Relaxed structures: P-6c2 BaTiSi3O9(0001) on F-43m GaAs(111)B

4 cells of BaTiSi3O9(0001) on 12 of GaAs(111)B, with [2-1-10] along [1-21]; the film is strained by +4.4% and +4.4% in the plane and −3.2% along its normal. The learned potential PET-MAD placed the film on the substrate, for up to three pairs of terminations. DFT then relaxed up to 6 Å on each side of the interface, with the rest of the substrate held and the rest of the film rigid, and the same atoms of each slab alone.

The strained slab of P-6c2 BaTiSi3O9(0001) alone (16 Ba, 144 O, 48 Si and 16 Ti atoms), relaxed in r2SCAN+rVV10:
224
Lattice="0 13.8389 0 -11.9848 -6.9194 0 0 0 33.6" pbc="T T F"
O -11.648 -2.028 7.097
O -6.013 8.723 7.065
O -6.947 1.727 7.187
O -0.043 11.849 7.175
O -4.33 2.684 7.456
O -3.774 10.392 7.711
Ba -2.751 -1.345 7.921
Ba -8.239 9.038 8.099
Ti -5.585 1.796 8.286
Ti -4.897 9.184 8.286
Ba -9 1.597 8.371
Ba -3.859 4.739 8.585
Ti -11.672 -2.048 8.732
Ti -11.636 4.901 8.789
O -10.001 -2.758 9.35
O -4.201 0.574 9.252
O -4.114 7.675 9.289
O -11.845 -0.273 9.386
O -1.217 3.912 9.399
O -9.969 4.157 9.354
O -7.457 7.177 9.374
O -6.138 10.103 9.423
O -0.048 13.551 9.371
O -7.068 0.501 9.513
O -5.925 3.276 9.471
O -1.087 10.849 9.504
Si -3.537 0.917 10.674
O -2.949 2.48 10.741
Si -3.446 7.854 10.749
Si -9.4 -2.481 10.838
O -2.203 -0.071 10.838
Si -0.582 0.222 10.815
Si -1.415 3.104 10.799
Si -7.404 6.577 10.823
O -2.133 6.833 10.815
Si -0.512 7.128 10.791
Si -6.509 -3.224 10.897
O -8.834 -0.944 10.906
Si -7.279 -0.31 10.859
O -0.376 1.844 10.924
Si -6.52 3.698 10.902
Si -9.404 4.377 10.879
O -0.307 8.754 10.937
O -2.865 9.391 10.893
Si -1.353 10.016 10.871
O -8.133 -3.508 11.038
O -6.287 -1.607 11.044
O -8.13 3.333 10.978
O -6.323 5.324 11
O -8.881 5.878 11.18
O -4.464 0.574 11.944
O -10.454 -2.9 11.976
O -11.711 -0.442 12.033
O -10.485 3.922 11.973
O -11.732 6.479 12.014
O -4.393 7.436 11.981
O -7.206 7.646 12.026
O -7.262 0.678 12.135
O -5.671 3.071 12.101
O -1.302 4.102 12.052
O -5.628 9.962 12.061
O -1.276 11.028 12.113
Ba -9.764 -5.515 13.127
Ti -11.766 -2.057 13.121
Ba -3.772 -2.055 13.127
Ba -9.764 1.405 13.127
Ti -5.774 1.402 13.121
Ti -11.766 4.862 13.121
Ba -3.772 4.864 13.127
Ti -5.774 8.322 13.121
O -11.745 -3.716 14.179
O -10.335 -1.211 14.177
O -5.752 -0.256 14.179
O -7.221 2.215 14.179
O -4.343 2.249 14.177
O -11.745 3.203 14.179
O -10.335 5.709 14.177
O -1.229 5.675 14.179
O -5.752 6.663 14.179
O -7.221 9.135 14.179
O -4.343 9.168 14.177
O -1.229 12.594 14.179
Si -7.336 -3.768 15.489
O -8.871 -3.121 15.487
O -6.297 -2.478 15.488
Si -9.468 -1.575 15.489
Si -6.503 -0.826 15.489
O -8.14 -0.568 15.488
Si -1.344 -0.308 15.489
O -2.879 0.339 15.487
O -0.304 0.981 15.488
Si -3.475 1.885 15.489
Si -0.511 2.634 15.489
O -2.147 2.891 15.488
Si -7.336 3.152 15.489
O -8.871 3.799 15.487
O -6.297 4.441 15.488
Si -9.468 5.344 15.489
Si -6.503 6.093 15.489
O -8.14 6.351 15.488
Si -1.344 6.612 15.489
O -2.879 7.258 15.487
O -0.304 7.901 15.488
Si -3.475 8.804 15.489
Si -0.511 9.553 15.489
O -2.147 9.811 15.488
O -11.742 -3.716 16.798
O -10.335 -1.208 16.8
O -5.749 -0.256 16.798
O -7.222 2.214 16.799
O -4.343 2.252 16.8
O -11.742 3.204 16.798
O -10.335 5.711 16.8
O -1.23 5.674 16.799
O -5.749 6.663 16.798
O -7.222 9.133 16.799
O -4.343 9.171 16.8
O -1.23 12.593 16.799
Ba -9.765 -5.512 17.853
Ti -11.765 -2.055 17.857
Ba -3.772 -2.052 17.853
Ba -9.765 1.407 17.853
Ti -5.772 1.404 17.857
Ti -11.765 4.864 17.857
Ba -3.772 4.867 17.853
Ti -5.772 8.324 17.857
O -10.336 -2.901 18.914
O -11.747 -0.394 18.913
O -7.223 0.589 18.912
O -4.344 0.559 18.914
O -5.754 3.065 18.913
O -10.336 4.019 18.914
O -1.231 4.049 18.912
O -11.747 6.525 18.913
O -7.223 7.508 18.912
O -4.344 7.479 18.914
O -5.754 9.985 18.913
O -1.231 10.968 18.912
O -8.138 -3.54 20.22
Si -6.502 -3.283 20.223
Si -9.467 -2.541 20.224
O -6.301 -1.633 20.225
O -8.872 -0.995 20.226
Si -7.34 -0.345 20.222
O -2.146 -0.08 20.22
Si -0.51 0.177 20.223
Si -3.475 0.919 20.224
O -0.309 1.826 20.225
O -2.879 2.465 20.226
Si -1.348 3.115 20.222
O -8.138 3.38 20.22
Si -6.502 3.637 20.223
Si -9.467 4.379 20.224
O -6.301 5.286 20.225
O -8.872 5.925 20.226
Si -7.34 6.575 20.222
O -2.146 6.839 20.22
Si -0.51 7.096 20.223
Si -3.475 7.838 20.224
O -0.309 8.746 20.225
O -2.879 9.385 20.226
Si -1.348 10.035 20.222
O -10.329 -2.953 21.497
O -11.765 -0.406 21.503
O -7.199 0.624 21.505
O -10.329 3.967 21.497
O -11.765 6.514 21.503
O -7.199 7.544 21.505
O -4.357 0.6 21.576
O -5.798 3.074 21.595
O -1.224 3.987 21.575
O -4.357 7.52 21.576
O -5.798 9.994 21.595
O -1.224 10.906 21.575
Ba -9.825 -5.471 22.54
Ti -11.661 -2.051 22.535
Ba -9.825 1.448 22.54
Ti -11.661 4.869 22.535
Ti -5.814 1.341 22.58
Ti -5.814 8.261 22.58
Ba -3.458 4.585 22.843
Ba -3.458 11.505 22.843
O -10.234 -1.032 23.4
O -10.234 5.888 23.4
O -1.099 5.631 23.716
O -1.099 12.55 23.716
O -11.457 -3.41 23.767
O -7.506 2.578 23.776
O -11.457 3.509 23.767
O -7.506 9.498 23.776
O -6.218 0.15 23.859
O -4.145 1.933 23.925
O -6.218 7.069 23.859
O -4.145 8.853 23.925
O -0.046 1.174 24.198
O -0.046 8.093 24.198
Si -7.759 -3.112 24.682
Si -2.832 1.649 24.715
O -1.895 2.935 24.711
Si -7.759 3.808 24.682
Si -2.832 8.569 24.715
O -1.895 9.854 24.711
Si -0.597 -0.229 24.805
Si -0.597 6.691 24.805
O -6.673 -2.022 25.042
Si -9.876 -1.173 24.967
Si -0.181 2.682 24.968
O -6.673 4.897 25.042
Si -9.876 5.746 24.967
Si -0.181 9.601 24.968
O -9.22 -2.698 25.205
O -8.604 -0.179 25.214
O -9.22 4.222 25.205
O -8.604 6.74 25.214
Si -6.915 -0.316 25.305
O -2.176 0.32 25.322
Si -6.915 6.604 25.305
O -2.176 7.239 25.322
O -11.325 -0.834 25.696
O -11.325 6.086 25.696
O -11.776 -4.166 26.44
O -11.776 2.753 26.44
O -6.228 0.294 26.529
O -6.228 7.213 26.529
